Relaxed structures from a DFT study of interstitial H near the interface of HfO2/SiO2 on Si(001)

They can include metastable forms and reference structures, such as a clean host or a free molecule. Learned potentials proposed many of the starting structures, and made any amorphous part.

A periodic cell (H9Hf66O260Si244, net moment 1 μB), relaxed in HSE06:
579
Lattice="10.8885 10.8885 0 -10.8885 10.8885 0 1.0762 -0.3654 37.9438" pbc="T T T"
O -2.557 8.105 0.21
O -8.027 13.609 0.156
O 2.861 13.61 0.156
O -2.56 18.996 0.211
Si -1.418 9.261 0.264
Si -6.85 14.733 0.289
Si 4.038 14.733 0.289
Si -1.418 20.149 0.264
Si 1.603 1.723 0.421
Si 2.013 7.049 0.372
Si -6.775 9.385 0.427
Si 4.113 9.385 0.428
Si 1.602 12.612 0.421
Si 2.013 17.938 0.371
Si -3.678 6.969 0.497
Si -3.679 17.858 0.498
Si -1.704 3.568 0.62
Si -3.376 12.679 0.579
Si 7.512 12.679 0.579
Si -1.704 14.457 0.62
Si 0.252 8.143 1.545
Si 0.252 19.031 1.545
Si -8.053 10.938 1.622
Si 2.835 10.939 1.622
Si 3.032 5.456 1.716
Si -5.246 8.189 1.746
Si 5.642 8.189 1.747
Si -2.399 10.899 1.714
Si 8.489 10.899 1.714
Si -5.21 13.664 1.661
Si 5.678 13.665 1.661
Si 3.032 16.345 1.715
Si -2.572 5.381 1.801
Si -2.572 16.27 1.801
Si 0.108 2.757 1.855
Si 0.108 13.647 1.855
Si -1.094 6.79 2.993
Si -9.354 9.529 2.995
Si 1.534 9.53 2.996
Si -3.848 9.567 3.044
Si 7.04 9.567 3.045
Si -6.611 12.263 2.978
Si 4.277 12.263 2.978
Si -1.094 17.679 2.993
Si 1.566 4.154 3.065
Si -6.541 6.797 3.122
Si 4.347 6.796 3.123
Si 1.566 15.044 3.065
Si -1.099 1.287 3.189
Si -3.959 4.105 3.156
Si -1.099 12.176 3.189
Si -3.958 14.993 3.156
Si -2.535 2.705 4.431
Si 0.219 5.485 4.436
Si -7.971 8.186 4.38
Si -2.477 8.161 4.365
Si 2.917 8.187 4.38
Si -5.252 10.911 4.38
Si 5.636 10.912 4.38
Si -7.954 13.624 4.373
Si -2.534 13.593 4.431
Si 2.934 13.625 4.373
Si 0.219 16.374 4.436
Si -2.477 19.049 4.365
Si -5.241 5.464 4.531
Si -10.626 10.831 4.49
Si 0.262 10.832 4.491
Si -5.24 16.352 4.532
Si -1.151 4.088 5.765
Si 4.257 4.078 5.796
Si -3.826 6.832 5.796
Si 1.573 6.842 5.773
Si -6.598 9.54 5.753
Si -1.147 9.494 5.788
Si 4.29 9.54 5.753
Si -3.901 12.249 5.773
Si 6.986 12.25 5.773
Si -9.276 12.256 5.78
Si 1.611 12.257 5.78
Si -1.151 14.976 5.765
Si 4.256 14.967 5.796
Si -3.826 17.72 5.796
Si 1.573 17.73 5.773
Si -1.146 20.381 5.788
Si 0.219 2.724 7.121
Si 2.915 5.47 7.126
Si -5.222 8.188 7.129
Si 5.667 8.188 7.127
Si -2.52 10.883 7.105
Si 8.369 10.884 7.103
Si -5.246 13.614 7.131
Si 0.218 13.613 7.123
Si 5.641 13.615 7.132
Si 2.915 16.358 7.127
Si -2.491 5.446 7.155
Si 0.211 8.155 7.157
Si -7.931 10.902 7.152
Si 2.957 10.903 7.152
Si -2.491 16.334 7.155
Si 0.212 19.043 7.157
Si -1.167 1.359 8.463
Si -3.885 4.08 8.487
Si 1.565 4.111 8.477
Si -6.589 6.808 8.48
Si -1.141 6.805 8.527
Si 4.299 6.808 8.479
Si -9.312 9.526 8.489
Si -3.857 9.545 8.491
Si 1.576 9.527 8.488
Si 7.033 9.546 8.488
Si -1.168 12.247 8.465
Si -6.569 12.264 8.514
Si 4.318 12.265 8.514
Si -3.884 14.968 8.487
Si 1.565 15 8.48
Si -1.139 17.692 8.526
Si 2.957 2.782 9.824
Si 5.652 5.444 9.848
Si -7.932 8.178 9.849
Si 2.957 8.179 9.846
Si 0.173 10.866 9.818
Si 11.062 10.867 9.816
Si -2.536 13.593 9.844
Si 8.354 13.594 9.841
Si 2.955 13.67 9.828
Si -5.237 5.444 9.85
Si 0.215 5.438 9.872
Si -2.518 8.176 9.868
Si 8.372 8.177 9.863
Si -5.188 10.91 9.86
Si 5.7 10.91 9.856
Si 0.215 16.327 9.876
Si 1.566 1.378 11.059
Si 1.564 12.264 11.063
Si -1.199 4.083 11.182
Si -3.898 6.816 11.206
Si 1.59 6.816 11.202
Si 6.992 6.818 11.201
Si -6.529 9.533 11.187
Si 4.362 9.533 11.183
Si -1.199 14.97 11.184
Si 1.59 17.706 11.207
Si 4.319 4.104 11.256
Si -1.178 9.537 11.254
Si 9.711 9.537 11.25
Si -3.856 12.244 11.277
Si 7.034 12.245 11.272
Si 4.318 14.992 11.259
Si 0.178 2.653 12.417
Si -7.916 10.974 12.389
Si 2.976 10.971 12.387
Si 0.173 13.537 12.423
Si -2.547 5.463 12.557
Si 2.969 5.515 12.592
Si -5.204 8.179 12.621
Si 0.224 8.167 12.56
Si 5.688 8.18 12.617
Si -5.21 13.618 12.642
Si 5.684 13.618 12.64
Si -2.546 16.356 12.553
Si 2.967 16.401 12.598
Si 0.224 19.061 12.564
Si -2.551 10.849 12.69
Si 8.336 10.848 12.682
Si 1.533 4.043 13.691
Si -9.217 9.605 13.728
Si 1.677 9.594 13.72
Si 1.531 14.925 13.695
Si -1.156 6.816 13.914
Si -6.607 12.204 13.916
Si -1.099 12.21 13.927
Si 4.29 12.203 13.91
Si 9.789 12.211 13.909
Si -1.155 17.705 13.914
Si -6.634 6.923 14.037
Si 4.259 6.922 14.032
Si -3.875 15.019 13.997
Si 7.015 15.014 14.006
Si -3.881 9.477 14.139
Si 7.01 9.478 14.135
Si 0.045 5.178 15.049
Si 2.63 13.4 15.05
Si 0.044 16.066 15.05
Si 0.565 0.187 15.144
Si 2.623 2.521 15.053
Si 0.574 11.058 15.139
Si -2.164 2.968 15.166
Si -7.607 8.78 15.204
Si 3.289 8.774 15.202
Si -5.788 10.403 15.216
Si 5.104 10.402 15.212
Si -2.174 13.866 15.167
Si -5.031 5.768 15.3
Si 5.859 5.769 15.299
Si -2.644 7.844 15.453
Si 8.246 7.846 15.451
O 1.566 1.396 15.584
O -1.049 4.082 15.647
O 1.601 12.247 15.575
O -1.056 14.977 15.65
O -3.822 6.763 15.756
O 7.068 6.765 15.754
H 0.827 5.802 16.138
H 0.828 16.689 16.138
O 3.039 3.334 16.396
O 3.031 14.217 16.394
O 0.338 10.206 16.522
O -2.777 13.127 16.492
O 8.163 13.088 16.494
O 0.321 21.144 16.545
H -5.508 10.829 16.617
H 5.384 10.828 16.613
O 5.127 5.403 16.707
O 2.523 8.647 16.679
O 5.124 16.288 16.707
O 2.498 19.553 16.673
O -1.97 8.104 16.938
O -1.974 18.997 16.937
H -0.402 12.444 17.302
Si 1.308 9.35 17.517
Si 1.294 20.266 17.519
Si 2.57 3.403 17.941
Si 2.57 14.283 17.941
O -4.456 14.431 17.939
O 6.454 14.421 17.893
O -0.861 5.928 17.98
Si -3.055 13.629 18.002
Si 7.849 13.609 17.992
O -0.846 16.832 17.983
O 1.048 3.994 18.061
Si 5.291 4.665 18.123
O 1.052 14.887 18.071
Si 5.304 15.532 18.112
Si -1.092 7.518 18.18
O 0.354 8.242 18.205
Si -1.095 18.419 18.183
O 0.341 19.159 18.211
O -1.684 3.493 18.474
O -1.699 14.41 18.473
O 3.795 4.247 18.615
Si -0.405 4.507 18.631
O -8.229 12.816 18.567
O 2.65 12.802 18.558
O 3.811 15.108 18.612
Si -0.404 15.407 18.634
O -8.914 10.283 18.674
O 1.966 10.27 18.674
O -3.414 12.395 18.954
O 7.465 12.39 18.954
O -4.952 5.564 19.286
O 5.92 5.594 19.293
Si -8.828 11.668 19.512
Si 2.059 11.656 19.511
O -1.86 7.767 19.616
O -1.868 18.659 19.618
O 0.554 1.273 19.882
O 0.557 12.156 19.893
O -4.231 10.091 19.97
O 6.658 10.087 19.972
O -0.19 4.741 20.203
Si -3.362 11.448 20.247
Si 7.526 11.444 20.247
O -0.193 15.634 20.207
O 9.119 11.154 20.449
O -1.771 11.153 20.452
Si -4.518 5.196 20.804
Si -4.523 16.094 20.804
O -7.965 11.499 20.859
O 2.927 11.492 20.856
Si -0.505 1.041 21.052
O -3.078 4.545 21.092
Si -0.507 11.928 21.058
O -3.082 15.439 21.084
Si -1.693 8 21.215
Si -1.698 18.89 21.217
Hf -4.899 8.811 21.293
Hf 5.987 8.812 21.297
O -5.626 15.068 21.437
O 5.264 15.064 21.439
O -4.526 6.671 21.497
O 6.362 6.676 21.507
O -0.538 8.959 21.616
O -3.828 12.114 21.632
O 7.062 12.11 21.633
O -0.539 19.846 21.617
O 3.237 5.782 21.674
O 3.239 16.669 21.671
Hf -1.184 4.477 21.821
Hf -1.19 15.366 21.822
O -0.861 2.426 21.893
O -6.743 8.248 21.88
O 4.143 8.249 21.884
O -0.864 13.315 21.894
O -3.043 8.567 22.027
O 7.844 8.571 22.032
O -1.58 6.586 22.059
O -1.584 17.476 22.062
O 2.839 3.171 22.175
Si 3.874 4.392 22.198
O 1.549 7.725 22.156
O 2.839 14.058 22.173
Si 3.875 15.278 22.197
O 1.551 18.614 22.152
O 0.151 0.294 22.333
O 0.145 11.182 22.34
Si 3.008 7.211 22.376
Si 3.01 18.098 22.373
O -5.477 10.273 22.575
O 5.407 10.275 22.577
Hf -7.762 11.946 22.773
Hf 3.127 11.945 22.77
O 0.379 4.821 23.148
Hf 0.691 9.254 23.133
O 0.376 15.708 23.147
Hf 0.693 20.142 23.13
Hf -3.319 6.649 23.318
O -8.299 9.98 23.28
O 2.587 9.981 23.282
Hf -3.32 17.54 23.324
Hf -4.318 11.755 23.522
Hf 6.57 11.754 23.523
O -6.007 12.841 23.572
O 4.88 12.841 23.572
O 1.576 1.839 23.722
O 1.576 12.727 23.72
O -4.427 5.027 23.827
O -4.428 15.916 23.829
Hf -0.46 1.562 23.948
O 3.831 4.622 23.852
O -2.043 4.882 23.942
O 3.83 15.509 23.851
O -2.044 15.772 23.943
O 3.341 7.232 24.047
O -5.015 7.624 24.042
O 5.872 7.626 24.048
Hf -0.46 12.451 23.952
O -2.491 12.891 24.002
O 8.398 12.891 24.001
O 3.343 18.12 24.044
Hf -6.451 9.212 24.125
Hf 4.436 9.214 24.128
Hf 1.834 3.849 24.178
Hf 1.833 14.737 24.176
Hf -0.473 6.05 24.727
O 0.564 7.847 24.664
O -0.255 10.632 24.738
O 10.633 10.632 24.734
Hf -0.473 16.939 24.727
O 0.565 18.735 24.661
O -2.172 7.454 24.779
O -2.17 18.344 24.781
O -4.676 10.173 24.893
O 6.214 10.173 24.893
Hf 5.034 5.937 24.993
Hf -3.399 14.515 25.017
Hf 7.491 14.514 25.016
Hf 5.034 16.825 24.991
O -7.184 11.237 25.069
O 3.705 11.235 25.07
O 0.107 3.081 25.26
O 0.108 13.97 25.261
O 1.366 5.502 25.455
O -4.323 12.584 25.525
O 6.566 12.584 25.525
O 1.367 16.391 25.453
Hf -6.36 13.093 25.707
Hf 4.528 13.094 25.706
O 2.705 3.024 25.893
O 2.705 13.912 25.892
O -5.313 14.913 25.934
O 5.576 14.913 25.933
Hf 2.148 7.333 26.012
O -7.187 8.791 26.024
O 3.701 8.791 26.028
Hf 2.149 18.221 26.01
O -4.199 6.286 26.331
O 6.69 6.285 26.332
O 3.745 6.042 26.51
O -2.285 9.782 26.519
O 8.604 9.783 26.52
O 3.746 16.931 26.509
O -1.111 6.012 26.604
O -1.109 16.901 26.604
Hf -2.594 7.595 26.78
Hf 8.295 7.595 26.782
Hf -0.367 10.444 26.791
Hf 10.523 10.444 26.789
Hf -4.067 10.66 26.753
Hf 6.822 10.66 26.753
O 1.452 0.789 26.86
O -2.911 3.769 26.911
O 1.275 9.137 26.875
Hf -7.874 10.486 26.912
Hf 3.015 10.486 26.914
O 1.452 11.677 26.861
O -2.911 14.657 26.912
O 1.275 20.025 26.873
O -0.964 1.472 27.046
O -0.965 12.36 27.046
Hf 0.931 2.726 27.161
Hf 0.931 13.614 27.162
O -6.203 11.804 27.348
O 4.685 11.805 27.349
O -4.389 8.841 27.563
O 6.501 8.841 27.564
Hf -4.385 4.934 27.899
Hf -4.384 15.822 27.9
O -0.919 7.947 28.019
O -0.919 18.835 28.02
O 1.934 6.915 28.068
O 1.934 17.803 28.066
O -0.509 3.929 28.203
O -3.635 12.043 28.181
O 7.254 12.044 28.181
O -0.509 14.817 28.203
O 2.235 3.799 28.321
O 2.235 14.688 28.321
Hf -2.022 13.401 28.382
Hf 8.866 13.402 28.381
Hf 3.372 5.483 28.495
O -2.869 6.189 28.546
O -5.986 14.585 28.474
O 4.902 14.585 28.472
Hf 3.372 16.372 28.494
O -2.869 17.077 28.547
Hf -0.937 5.873 28.745
Hf -0.937 16.761 28.746
O -5.678 6.414 28.847
O 5.211 6.414 28.848
O -8.12 9.729 28.874
O 2.768 9.73 28.876
O -0.272 10.341 28.871
O 10.617 10.341 28.869
Hf 0.826 8.524 28.977
Hf 0.827 19.413 28.975
Hf -5.3 12.783 29.204
Hf 5.589 12.783 29.203
O 0.916 1.882 29.362
Hf -5.124 8.351 29.393
Hf 5.765 8.351 29.393
O 0.916 12.771 29.362
O -3.596 14.368 29.412
O 7.292 14.369 29.412
O -5.49 10.501 29.651
O 5.398 10.501 29.651
O -7.165 12.411 29.901
O 3.724 12.411 29.901
O 0.17 6.95 30.111
O 0.172 17.838 30.11
Hf 2.351 2.985 30.205
Hf 2.351 13.874 30.205
O -1.627 12.77 30.268
O 9.261 12.769 30.268
O 2.889 5.119 30.378
O -3.515 8.231 30.38
O 7.373 8.231 30.38
O 2.889 16.008 30.377
Hf -7.286 10.381 30.526
Hf 3.603 10.382 30.527
Hf -0.001 11.386 30.584
Hf 10.887 11.386 30.583
O -1.348 4.654 30.766
O -1.348 15.543 30.765
O -6.475 8.499 30.9
O 4.413 8.5 30.901
O 0.901 9.37 30.883
O 0.902 20.258 30.882
O -5.036 13.389 31.247
O 5.852 13.389 31.247
Hf -2.964 14.14 31.401
Hf 7.924 14.14 31.401
O 1.939 0.858 31.607
O 1.939 11.746 31.607
O 1.064 3.697 31.67
O 1.064 14.585 31.669
Si -3.174 8.42 31.945
Si 7.715 8.42 31.945
Si -0.305 4.504 31.978
Si -0.304 15.392 31.978
O 3.512 3.401 32.062
O -3.816 4.93 32.096
Hf 0.273 7.874 32.141
O 3.513 14.289 32.062
O -3.816 15.819 32.096
Hf 0.274 18.763 32.14
O -1.715 7.858 32.196
O -1.715 18.746 32.195
O 2.402 7.224 32.26
O -3.421 9.963 32.33
O 7.468 9.963 32.33
O -1.009 10.996 32.279
O 9.88 10.996 32.278
O 2.402 18.113 32.26
Hf 2.519 5.199 32.462
Si -6.062 13.493 32.515
Si 4.827 13.493 32.514
Hf 2.519 16.087 32.461
O 0.356 5.823 32.616
O -3.07 12.608 32.638
O 7.819 12.608 32.637
O 0.356 16.712 32.616
O 3.208 9.85 32.701
O -7.681 9.85 32.701
O -4.376 7.6 32.763
O 6.513 7.6 32.763
Si -2.475 11.148 32.932
Si 8.414 11.148 32.932
O -6.645 12.016 32.879
O 4.243 12.016 32.879
O 4.736 5.966 32.954
Hf -6.829 7.966 32.963
Hf 4.059 7.966 32.963
Si -8.153 11.371 32.996
Si 2.736 11.371 32.996
O 4.736 16.854 32.953
O -1.104 3.599 33.095
Si -4.505 5.951 33.103
Si 6.384 5.951 33.104
O -1.104 14.488 33.095
O 0.295 8.717 33.935
O -5.462 14.196 33.856
O 5.427 14.196 33.855
O 0.295 19.605 33.935
O 1.918 0.787 34.316
O 1.918 11.676 34.316
O 2.444 5.222 34.422
O 2.445 16.11 34.421
O -3.698 5.849 34.517
O -3.698 16.738 34.517
O -2.62 10.966 34.554
O 8.269 10.966 34.554
Si -0.896 3.441 34.752
O 3.421 7.635 34.82
Si -0.896 14.33 34.752
O 3.421 18.524 34.819
O 0.626 2.885 35.103
O 0.626 13.774 35.103
O 3.488 2.525 35.344
O -1.257 4.91 35.306
O -1.625 7.461 35.256
O -2.087 13.396 35.272
O 3.488 13.414 35.343
O 8.801 13.397 35.273
O -1.257 15.798 35.306
O -1.625 18.349 35.255
Si 2.45 6.471 35.441
Si -0.133 8.139 35.369
Si -5.777 13.676 35.383
Si 5.112 13.676 35.383
Si 2.451 17.36 35.441
Si -0.133 19.027 35.368
Si 1.958 1.948 35.457
Si -2.404 6.061 35.486
O -4.682 12.46 35.522
O 6.206 12.46 35.522
Si 1.958 12.837 35.457
Si -2.404 16.95 35.487
Si -3.071 12.136 35.569
Si 7.818 12.136 35.569
O 0.944 6.993 35.732
O 0.944 17.881 35.731
O -0.085 9.216 36.614
O -5.453 14.676 36.63
O 5.435 14.676 36.63
O -0.084 20.104 36.614
O 1.875 1.249 36.915
O 2.874 5.906 36.905
O 1.875 12.138 36.915
O 2.875 16.795 36.905
O -3.028 6.001 36.983
O -3.028 16.89 36.983
O -2.738 11.681 37.072
O 8.15 11.681 37.072
H -0.152 3.626 37.233
H -5.055 9.595 37.16
H 5.835 9.593 37.161
H -0.151 14.516 37.233
O -6.785 7.891 37.899
O 4.104 7.891 37.9
